Relaxed surfaces of YTaO4 (C2/c)

Miller indices refer to the conventional cell with roughly a = 7.0 Å, b = 11.0 Å, c = 5.1 Å, beta = 130.6°. A slab's termination, or an adsorbate's site, needn't be the most stable one. Unless it was free, the lattice is the bulk crystal's, which may come from another functional.

A (010) slab with F added as an adsorbate (1 F, 16 O, 4 Ta and 4 Y atoms, net moment 1 μB), relaxed in r2SCAN with the first 16 atoms held:
25
Lattice="5.0598 0 0 -0.5056 5.3033 0 0 0 25.3829" pbc="T T F"
O 4.748 1.126 6.393
O 2.336 4.177 6.393
Y 1.012 2.652 7.346
Ta 3.795 0 7.476
O 2.469 1.213 8.247
O 4.615 4.09 8.247
O 0.012 1.327 9.083
O 2.012 3.976 9.083
Ta 1.265 0 9.771
Y 3.542 2.652 10.158
O 2.444 0.836 10.947
O -0.42 4.468 10.947
O -0.167 1.816 11.936
O 2.191 3.487 11.936
Y 3.795 0 12.724
Ta 1.012 2.652 13.112
O 2.294 1.338 13.835
O -0.258 3.959 13.838
O 4.894 1.447 14.525
O 2.238 3.888 14.585
Ta 3.525 2.618 15.372
Y 1.247 0.023 15.549
F 3.436 0.766 16.385
O 1.857 2.21 16.445
O 4.508 3.675 16.458

A (010) slab with F added as an adsorbate (1 F, 16 O, 4 Ta and 4 Y atoms, net moment 1 μB), relaxed in r2SCAN with the first 16 atoms held:
25
Lattice="5.0598 0 0 -0.5056 5.3033 0 0 0 25.3829" pbc="T T F"
O 4.748 1.126 6.393
O 2.336 4.177 6.393
Y 1.012 2.652 7.346
Ta 3.795 0 7.476
O 2.469 1.213 8.247
O 4.615 4.09 8.247
O 0.012 1.327 9.083
O 2.012 3.976 9.083
Ta 1.265 0 9.771
Y 3.542 2.652 10.158
O 2.444 0.836 10.947
O -0.42 4.468 10.947
O -0.167 1.816 11.936
O 2.191 3.487 11.936
Y 3.795 0 12.724
Ta 1.012 2.652 13.112
O 2.271 1.347 13.833
O -0.29 3.919 13.862
O 2.226 3.915 14.532
O 4.885 1.421 14.551
Ta 3.541 2.652 15.36
Y 1.292 0.006 15.555
O 3.414 0.868 16.331
F 1.817 2.315 16.453
O 4.457 3.738 16.47

A (010) slab with F added as an adsorbate (1 F, 16 O, 4 Ta and 4 Y atoms, net moment 1 μB), relaxed in r2SCAN with the first 16 atoms held:
25
Lattice="5.0598 0 0 -0.5056 5.3033 0 0 0 25.3829" pbc="T T F"
O 4.748 1.126 6.393
O 2.336 4.177 6.393
Y 1.012 2.652 7.346
Ta 3.795 0 7.476
O 2.469 1.213 8.247
O 4.615 4.09 8.247
O 0.012 1.327 9.083
O 2.012 3.976 9.083
Ta 1.265 0 9.771
Y 3.542 2.652 10.158
O 2.444 0.836 10.947
O -0.42 4.468 10.947
O -0.167 1.816 11.936
O 2.191 3.487 11.936
Y 3.795 0 12.724
Ta 1.012 2.652 13.112
O 2.266 1.343 13.775
O -0.316 3.929 13.837
O 4.884 1.449 14.623
O 2.181 3.903 14.608
Ta 3.596 2.752 15.32
Y 1.252 0.024 15.637
O 2.626 1.576 16.393
O 4.455 3.788 16.502
F 1.605 0.443 17.75

A (010) slab (16 O, 4 Ta and 4 Y atoms), relaxed in r2SCAN:
24
Lattice="5.0588 0 0 -0.5189 5.3061 0 0 0 25.3884" pbc="T T F"
O 4.741 1.13 7.642
O 2.328 4.176 7.642
Y 1.005 2.653 8.596
Ta 3.794 0 8.732
O 2.459 1.21 9.497
O 4.61 4.096 9.497
O 0.002 1.326 10.334
O 2.008 3.98 10.334
Ta 1.265 0 11.016
Y 3.535 2.653 11.414
O 2.44 0.837 12.199
O -0.43 4.469 12.199
O -0.171 1.816 13.189
O 2.181 3.49 13.189
Y 3.794 0 13.974
Ta 1.005 2.653 14.372
O 2.268 1.327 15.054
O -0.257 3.979 15.054
O 4.869 1.443 15.891
O 2.2 3.863 15.891
Ta 3.535 2.653 16.656
Y 1.265 0 16.793
O 2.588 1.523 17.746
O 4.482 3.783 17.746

A (011) slab (48 O, 12 Ta and 12 Y atoms), relaxed in r2SCAN:
72
Lattice="6.9833 0 0 -3.2888 11.6265 0 0 0 26.5385" pbc="T T F"
O 1.641 2.924 7.592
O 1.091 5.625 7.778
O 4.141 4.205 8.03
Y -0.933 5.288 8.422
O 6.321 0.735 8.496
Ta 2.361 4.514 8.583
O 2.696 0.655 8.791
Ta 0.864 1.797 8.954
O 4.839 6.966 8.989
O -0.418 3.227 9.249
Y 4.526 2.164 9.26
O -2.063 9.92 9.55
O 2.353 3.07 9.946
O 0.807 9.685 9.894
Y 2.908 10.63 10.113
Ta -0.641 10.887 10.141
O 2.502 5.671 10.174
O 0.867 0.741 10.631
O -0.525 5.728 10.576
O 4.514 0.594 10.799
Ta 4.537 7.224 10.795
O 3.069 8.38 10.854
Y 1.045 7.478 11.065
O 4.755 3.399 11.245
O -1.043 8.198 11.561
O 0.566 3.218 12.04
Y 2.659 4.148 11.961
Ta -0.839 4.415 11.971
O -0.707 11.02 12.11
O 4.33 5.868 12.209
O 2.829 10.931 12.365
Ta 4.301 0.715 12.731
O 1.061 5.788 12.656
Y 0.831 1.052 12.867
O 2.936 1.964 12.866
O 1.29 8.637 13.043
O 5.694 1.719 13.495
O 4.047 8.391 13.672
Y -0.831 9.304 13.672
Ta 2.683 9.641 13.807
O -1.061 4.567 13.882
O 0.865 11.051 14.173
O 2.653 4.488 14.329
O -2.582 10.962 14.428
O -0.566 7.138 14.498
Ta 0.839 5.941 14.567
Y 4.324 6.207 14.578
O 1.043 2.157 14.977
O 2.229 6.956 15.293
Y 5.938 2.877 15.473
O 3.914 1.975 15.684
Ta 2.446 3.131 15.743
O 2.469 9.761 15.74
O -0.867 9.614 15.908
O 0.525 4.628 15.963
O 4.481 4.684 16.365
Ta -2.648 11.095 16.398
Y 0.787 11.352 16.425
O 6.176 0.67 16.645
O 4.63 7.286 16.592
O 2.063 0.435 16.989
O 0.418 7.128 17.289
Y 2.457 8.192 17.278
O 2.144 3.39 17.549
Ta -0.864 8.558 17.585
O -2.696 9.7 17.747
Ta 4.622 5.842 17.956
O 0.662 9.62 18.042
Y 0.933 5.067 18.116
O 2.842 6.151 18.508
O -1.091 4.731 18.76
O -1.641 7.432 18.946

A (110) slab (24 O, 6 Ta and 6 Y atoms), relaxed in r2SCAN:
36
Lattice="5.0588 0 0 2.27 6.0941 0 0 0 28.3716" pbc="T T F"
O 0.567 0.776 7.496
Y 4.181 2.499 7.95
O 5.073 4.607 8.127
O 2.612 4.092 8.421
Ta 3.766 5.907 8.77
O 2.81 1.201 9.051
O 5.227 2.526 9.769
Ta 6.368 4.061 9.859
O 2.543 5.852 10.302
O 5.106 5.23 10.75
O 2.455 3.264 11.123
Y 3.767 1.303 11.185
Y 3.55 4.797 12.418
O 4.872 2.864 12.468
O 2.235 0.913 12.88
O 4.769 0.283 13.155
Ta 0.999 2.162 13.712
O 2.174 3.589 13.933
O 4.636 4.815 14.439
Ta 3.541 0.148 14.659
O 4.83 2.027 15.217
O 2.305 1.397 15.491
O 6.997 5.541 15.903
Y 3.26 3.607 15.954
Y 0.773 1.007 17.187
O 4.355 5.14 17.249
O 1.704 3.174 17.622
O 4.267 2.552 18.07
Ta 5.5 4.343 18.512
O 6.641 5.878 18.602
O 1.73 1.109 19.321
Ta 3.044 2.497 19.602
O 4.198 4.312 19.951
O 1.737 3.797 20.244
Y 2.629 5.905 20.422
O 3.973 1.534 20.875

A (22-1) slab (32 O, 8 Ta and 8 Y atoms), relaxed in r2SCAN:
48
Lattice="6.5032 0 0 0.2178 7.6954 0 0 0 27.5027" pbc="T T F"
O 3.99 6.854 7.584
O 2.382 4.278 8.601
O 6.587 6.409 8.756
O 6.338 2.961 8.859
Ta 0.705 4.649 9.245
Ta 4.377 6.698 9.274
Y 4.078 2.953 9.427
Y 0.672 0.777 9.494
O 4.881 0.764 9.798
O 4.859 4.885 9.977
O 2.632 7.082 10.015
O 2.137 2.333 10.534
O 0.941 4.908 11.073
O 0.331 0.409 11.601
O 4.55 2.595 11.652
O 4.588 6.707 11.956
Ta 5.07 0.767 12.173
Y 2.251 6.529 12.208
Y 5.513 4.642 12.328
Ta 2.336 2.696 12.386
O 3.109 4.432 12.785
O 2.9 0.913 12.878
O 0.588 2.96 12.955
O 0.391 6.113 13.522
O 5.334 1.058 13.98
O 5.138 4.212 14.548
O 2.826 6.259 14.625
O 2.616 2.739 14.718
Ta 3.389 4.475 15.117
Y 0.212 2.529 15.174
Y 3.475 0.643 15.294
Ta 0.655 6.404 15.33
O 1.138 0.464 15.547
O 1.176 4.576 15.85
O 5.394 6.762 15.902
O 4.785 2.264 16.43
O 3.588 4.839 16.969
O 3.094 0.089 17.488
O 0.867 2.286 17.526
O 0.844 6.408 17.704
Y 5.053 6.394 18.009
Y 1.648 4.218 18.076
Ta 1.348 0.474 18.229
Ta 5.02 2.522 18.258
O 5.891 4.21 18.644
O 5.642 0.762 18.746
O 3.343 2.894 18.902
O 1.735 0.317 19.918

A (11-1) slab (24 O, 6 Ta and 6 Y atoms), relaxed in r2SCAN:
36
Lattice="5.3315 0 0 -2.4195 6.0363 0 0 0 28.4733" pbc="T T F"
O 3.354 1.088 7.667
Y 2.375 5.424 8.139
O 1.494 3.394 8.318
O -1.221 4.061 8.557
Ta 2.364 1.878 9.006
O 0.901 0.673 9.271
O 1.127 5.574 9.882
Ta -0.158 4.178 10.068
O 3.5 2.224 10.512
O 0.845 2.794 10.897
Y -0.227 0.754 11.409
O -1.284 4.786 11.46
Y 2.495 3.177 12.497
O 1.42 5.213 12.474
O 1.572 1.03 12.876
O 4.228 1.846 13.235
Ta -0.079 5.518 13.582
O -1.512 4.359 14.127
O 1.019 3.515 14.346
Ta -0.413 2.356 14.891
O 0.611 6.028 15.238
O 0.355 0.807 15.598
O 3.419 2.66 16
Y 2.344 4.697 15.976
O 0.792 3.087 17.013
Y 2.154 1.082 17.064
O -1.337 5.079 17.576
O 1.339 5.649 17.961
Ta -0.335 3.695 18.405
O 3.712 2.299 18.591
O 1.026 1.164 19.203
Ta 2.475 5.995 19.467
O 0.728 3.812 19.917
O 3.345 4.479 20.155
Y 2.464 2.449 20.334
O 3.904 0.749 20.806

A (33-1) slab (48 O, 12 Ta and 12 Y atoms), relaxed in r2SCAN:
72
Lattice="6.5032 0 0 -1.548 11.7854 0 0 0 28.5214" pbc="T T F"
O 2.33 10.943 7.518
O 4.931 10.673 8.712
Y 0.856 1.02 9.053
O 0.644 8.603 9.067
Ta 2.753 11.207 9.186
O 5.136 1.165 9.344
O 1.853 3.031 9.411
O 4.562 7.424 9.659
Ta -1.008 9.126 9.668
O 0.992 11.699 9.862
Y 2.305 7.61 10.223
O 3.161 9.603 10.312
O 4.464 3.481 10.632
Y 5.337 5.554 10.835
O 2.983 5.543 11.023
Ta 2.34 3.663 11.064
O 0.441 1.342 11.154
O 0.331 7.307 11.436
O -0.769 9.89 11.358
Ta 5.122 1.834 11.463
O 0.603 4.276 11.605
O 4.432 0.095 11.823
O 2.891 2.142 12.138
Y 0.552 11.75 12.103
O 2.77 7.792 12.447
Y 3.781 9.957 12.624
O 5.003 5.681 12.947
Ta 0.549 8.098 13.147
O 1.37 9.856 13.139
O 5.386 2.566 13.172
Ta 3.238 6.15 13.409
O 2.554 4.369 13.549
O -1.313 11.652 13.455
O 5.31 8.48 13.642
Y 0.212 4.262 13.958
O 1.087 6.459 14.034
O 2.655 0.307 14.487
Y 3.53 2.504 14.564
O 3.387 10.071 14.879
O 1.188 2.397 14.973
Ta 0.504 0.616 15.112
O 3.507 6.899 15.067
O 4.859 4.2 15.349
O 0.823 8.695 15.382
Ta 1.644 10.453 15.374
O 5.242 1.084 15.575
Y 4.915 8.594 15.897
O -0.576 10.759 16.074
O 0.851 4.624 16.384
Y 1.642 6.801 16.418
O -0.691 6.67 16.699
O 3.139 2.489 16.917
Ta 5.123 4.932 17.059
O 1.863 11.244 17.085
O 2.963 8.661 17.164
O 3.3 5.424 17.367
O 0.759 1.223 17.498
Ta 1.402 3.102 17.457
Y 4.908 1.211 17.686
O 5.781 3.284 17.889
O -0.967 8.948 18.209
Y -0.111 10.941 18.298
O 1.202 6.852 18.659
Ta 3.202 9.425 18.853
O 4.135 11.127 18.862
O 1.889 3.734 19.11
O 5.109 5.6 19.177
Ta -0.559 7.345 19.336
Y 2.885 5.746 19.468
O 1.549 9.948 19.455
O 3.766 7.878 19.809
O -0.136 7.608 21.003

A (21-1) slab (56 O, 14 Ta and 14 Y atoms), relaxed in r2SCAN with the first 32 atoms held:
84
Lattice="7.6985 0 0 3.6653 11.5133 0 0 0 26.8643" pbc="T T F"
Ta 8.247 6.547 11.276
O 4.667 11.067 11.317
Y 4.398 6.226 11.378
O 2.834 4.467 11.585
O 7.794 11.27 11.956
O 5.961 4.67 12.224
Y 6.23 9.511 12.163
Ta 10.08 9.19 12.265
O 4.167 8.438 12.426
O 6.184 2.025 12.635
O 8.293 8.484 12.568
O 2.612 2.07 12.777
Ta 4.398 1.319 12.937
Y 0.548 0.998 13.039
O 8.516 5.838 12.979
O 10.349 10.752 13.247
O 3.944 6.041 13.618
Y 2.381 4.282 13.825
Ta 6.23 3.961 13.927
O 5.777 10.955 13.885
O 8.016 3.21 14.087
O 4.444 3.255 14.23
O 6 8.31 14.296
O 10.126 8.355 14.438
O 4.667 0.609 14.64
Ta 4.214 7.603 14.599
Y 8.063 7.282 14.701
O 6.5 5.523 14.908
O 7.794 0.812 15.279
O 1.928 5.726 15.547
Y 9.896 10.567 15.486
Ta 6.046 10.246 15.588
O 5.937 7.877 7.289
O 6.645 5.301 7.46
O 3.214 6.309 7.577
O 8.336 9.996 7.857
Y 8.744 5.348 8.091
Ta 5.049 6.168 8.131
Ta 7.106 8.768 8.458
O 4.106 10.339 8.531
O 2.252 3.712 8.842
O 8.389 7.446 8.912
Y 2.848 8.544 8.915
O 2.397 1.005 9.315
O 6.621 1.134 9.455
O 4.711 7.524 9.466
Ta 0.662 0.276 9.648
O 5.007 4.92 9.569
Y 4.562 0.043 9.746
O 6.729 9.765 9.972
O 7.969 5.049 10.155
Ta 2.516 2.944 10.49
Y 6.373 3.246 10.516
O 9.823 9.936 10.529
O 4.328 2.181 10.7
O 0.745 2.297 10.931
O 2.331 7.315 10.925
O 6.522 7.247 11.32
O 7.771 9.546 15.544
O 2.184 2.982 15.933
O 4.264 9.478 15.939
O 6.3 3.099 16.164
Y 4.255 2.034 16.348
O 4.47 6.858 16.335
Ta 8.112 2.335 16.374
O 2.659 0.231 16.709
O 7.565 7.028 16.893
Y 6.066 5.237 17.118
Ta 2.268 5.004 17.217
O 5.621 0.36 17.295
O 4.007 4.146 17.409
O 9.582 9.269 17.398
O 8.231 4.275 17.549
Y 3.747 8.25 17.949
O 0.677 1.568 18.022
O 5.904 9.347 17.953
O 2.488 6.455 18.333
Ta 7.187 8.025 18.406
Ta 9.244 10.625 18.734
Y 5.549 11.445 18.773
O 5.958 6.798 19.007
O 3.38 10.484 19.288
O 7.648 11.492 19.404
O 8.356 8.916 19.575

A (13-2) slab (48 O, 12 Ta and 12 Y atoms), relaxed in r2SCAN:
72
Lattice="6.702 0 0 -2.5278 11.0634 0 0 0 27.0779" pbc="T T F"
O -1.091 4.798 7.619
O 3.413 6.502 7.701
Y -1.061 6.973 7.995
O 1.497 3.739 8.248
O 0.13 8.798 8.366
O 5.358 2.168 8.739
Ta -0.358 3.76 8.927
Ta 2.467 5.474 8.859
O 1.577 0.211 9.024
O 0.649 6.006 9.119
Y 2.898 2.01 9.429
O 3.175 9.193 9.518
O 3.584 4.19 9.644
Y 6.232 0.344 9.833
Ta 0.091 9.807 9.907
O 3.943 0.092 9.976
O -1.417 7.351 10.052
O 0.8 2.34 10.415
O 2.748 6.489 10.617
O -0.747 4.394 10.732
Ta 3.812 8.204 10.882
O -1.577 9.851 11.135
O 0.862 8.648 11.329
Y 0.348 6.485 11.379
O 3.368 2.388 11.615
Y 3.836 4.651 11.826
O 5.872 0.985 11.98
O 1.502 4.512 12.14
Ta 0.381 3.026 12.154
O 4.989 6.591 12.444
O 3.401 8.711 12.735
Ta 4.215 1.368 12.939
O 0.502 10.987 12.939
O 5.388 3.39 13.058
Y -1.81 10.757 13.36
O 1.146 1.934 13.484
O 0.923 6.809 13.594
Y 1.351 9.051 13.718
O 3.383 5.354 14.02
Ta 4.556 7.376 14.139
O -0.961 8.82 14.139
O 5.37 0.033 14.343
O 3.782 2.152 14.634
O 0.567 4.232 14.938
Ta 1.688 5.718 14.924
O 2.899 7.759 15.098
Y 4.935 4.092 15.252
O -1.299 6.356 15.463
O 1.208 0.096 15.749
Y 1.721 2.259 15.699
O 1.119 9.956 15.943
Ta 4.959 0.539 16.196
O 2.816 4.35 16.346
O 6.023 2.255 16.461
O 1.269 6.404 16.663
O 3.486 1.393 17.026
O -1.874 8.651 17.102
Y 2.539 8.4 17.245
Ta -0.55 10 17.171
O 5.187 4.554 17.434
Y -0.829 6.734 17.649
O 3.069 10.614 17.56
O 1.42 2.737 17.959
O 0.492 8.533 18.054
Ta -0.398 3.27 18.218
Ta 2.427 4.984 18.151
O 3.413 6.576 18.339
O -0.588 11.01 18.712
O 0.572 5.005 18.83
Y 3.13 1.771 19.083
O 5.358 2.242 19.376
O 3.16 3.946 19.459
